Relaxed surfaces of BaSrSn2Se3S (P21)

Miller indices refer to the conventional cell with roughly a = 9.3 Å, b = 8.4 Å, c = 6.3 Å, beta = 93.7°. A slab's termination, or an adsorbate's site, needn't be the most stable one. Unless it was free, the lattice is the bulk crystal's, which may come from another functional.

A (100) slab (4 Ba, 4 S, 12 Se, 8 Sn and 4 Sr atoms), relaxed in r2SCAN:
32
Lattice="6.2805 0 0 0 8.4416 0 0 0 33.8248" pbc="T T F"
Se 6.124 6.898 7.829
Sn 3.446 6.639 8.176
Ba 0.257 4.37 9.708
Sn 0.242 0.211 9.825
Se 3.045 0.321 9.876
S 3.408 4.727 10.04
Se 0.137 6.857 11.838
Sr 3.472 2.499 12.146
Sr 3.279 6.725 12.195
Se 0.328 2.637 12.463
S 3.346 0.517 14.328
Sn 0.23 4.484 14.42
Se 3.72 4.546 14.466
Ba 0.214 0.062 14.657
Sn 3.353 2.389 16.19
Se 0.641 2.682 16.435
Se 5.639 6.903 17.389
Sn 2.928 6.61 17.635
Ba 6.067 4.282 19.167
Se 2.561 0.325 19.359
Sn 6.051 0.263 19.405
S 2.935 4.738 19.497
Se 5.953 6.858 21.361
Sr 3.002 2.505 21.63
Sr 2.809 6.719 21.679
Se 6.143 2.636 21.986
S 2.873 0.506 23.784
Se 3.236 4.541 23.949
Sn 6.039 4.432 24
Ba 6.024 0.149 24.117
Sn 2.835 2.418 25.649
Se 0.156 2.677 25.995

A (210) slab (6 Ba, 6 S, 18 Se, 12 Sn and 6 Sr atoms), relaxed in r2SCAN with the first 21 atoms held:
48
Lattice="6.2805 0 0 0.5058 19.3748 0 0 0 29.4361" pbc="T T F"
Ba 0.28 7.297 12.275
Sn 0.759 17.169 12.38
Se 4.266 17.164 12.439
S 3.429 7.51 12.803
Sn 3.879 14.455 12.875
Se 1.184 14.626 13.254
Sr 3.498 4.518 13.551
Se 0.356 4.481 13.915
S 3.358 1.726 14.473
Ba 0.226 1.164 14.565
Se 3.027 11.085 14.633
Sn 6.533 11.037 14.669
Se 6.43 8.461 15.448
Sr 3.289 8.169 15.669
Sn 3.413 17.408 16.232
Se 6.108 17.821 16.182
Ba 6.561 14.653 16.416
Sn 0.253 5.15 16.521
Se 3.76 5.145 16.58
S 3.429 14.866 16.944
Sn 3.373 2.436 17.016
Se 6.062 3.134 7.791
Sn 3.417 2.661 7.971
Ba 0.266 0.071 8.354
S 3.422 0.043 8.675
Se 0.822 16.441 9.618
Sr 3.974 16.498 9.574
Sn 0.236 3.689 10.421
S 3.864 13.736 10.387
Se 3.027 3.714 10.454
Ba 0.746 13.218 10.505
Se 0.139 1.144 11.293
Sr 3.289 0.828 11.613
Se 6.109 10.408 11.883
Sn 3.408 10.067 12.128
Se 0.679 2.641 17.377
Sr 3.45 11.908 17.709
Se 6.587 11.746 17.858
S 3.339 9.091 18.544
Ba 6.486 8.611 18.73
Se 3.093 18.455 18.67
Sn 6.611 18.328 18.861
Se 6.524 15.738 19.612
Sr 3.37 15.622 19.738
Sn 6.559 12.477 20.551
Se 3.741 12.579 20.653
Sn 3.32 9.89 21.129
Se 0.667 9.944 21.528

A (110) slab (4 Ba, 4 S, 12 Se, 8 Sn and 4 Sr atoms), relaxed in r2SCAN with the first 16 atoms held:
32
Lattice="6.2805 0 0 0.5058 12.7123 0 0 0 25.605" pbc="T T F"
Sn 3.879 9.239 10.799
Se 1.184 9.278 11.213
Sn 0.759 11.967 11.215
Se 0.149 2.734 11.28
Se 4.266 11.942 11.269
Sr 3.289 2.386 11.393
Sn 0.253 5.423 11.382
Se 3.027 5.48 11.364
Ba 6.561 8.273 14.212
Ba 0.226 1.728 14.379
S 3.358 2.289 14.475
Sr 3.498 5.23 14.513
Se 0.356 5.076 14.845
S 3.429 8.302 14.78
Sn 3.413 10.937 14.936
Se 6.108 11.344 15.023
Ba 0.233 2.677 8.148
Ba 0.723 8.889 8.165
S 3.839 9.366 8.193
Se 0.795 12.171 8.305
Sr 3.946 12.241 8.34
S 3.384 2.647 8.381
Se 6.066 5.756 8.545
Sn 3.38 5.352 8.664
Sn 3.285 2.139 17.192
Se 0.604 2.086 17.508
Se 3.698 4.891 17.545
Sn 0.226 4.776 17.576
Se 6.523 8.257 17.571
Se 3.111 11.099 17.571
Sr 3.365 8.058 17.668
Sn 6.626 10.939 17.726

A (001) slab (4 Ba, 4 S, 12 Se, 8 Sn and 4 Sr atoms), relaxed in r2SCAN with the first 16 atoms held:
32
Lattice="8.4416 0 0 0 9.5182 0 0 0 26.3469" pbc="T T F"
Se 6.936 0.528 10.874
Ba 4.29 2.259 11.419
Sn 0.281 2.511 11.405
Se 6.861 4.457 11.405
Se 2.64 5.061 11.644
Sn 4.502 7.007 11.644
Ba 0.069 7.259 11.63
Se 2.715 8.991 12.175
Se 0.306 2.31 14.172
Sn 6.6 0.583 14.467
S 4.734 2.447 14.582
Sr 6.715 4.625 14.557
S 0.513 6.738 14.739
Sr 2.494 4.559 14.763
Sn 2.38 8.602 14.853
Se 4.526 6.875 15.149
Sn 6.709 1.16 8.162
Se 0.385 2.843 8.204
S 4.852 2.946 8.38
Sr 6.84 5.045 8.445
Sr 2.617 4.836 8.581
S 0.719 7.074 8.589
Se 4.599 7.212 8.837
Sn 2.443 8.841 8.972
Se 6.933 0.155 17.141
Sn 0.287 2.176 17.129
Se 6.938 4.037 17.589
Ba 4.335 2.012 17.667
Ba 0.106 6.849 17.843
Se 2.589 4.736 17.868
Sn 4.351 6.761 17.9
Se 2.627 8.769 18.126
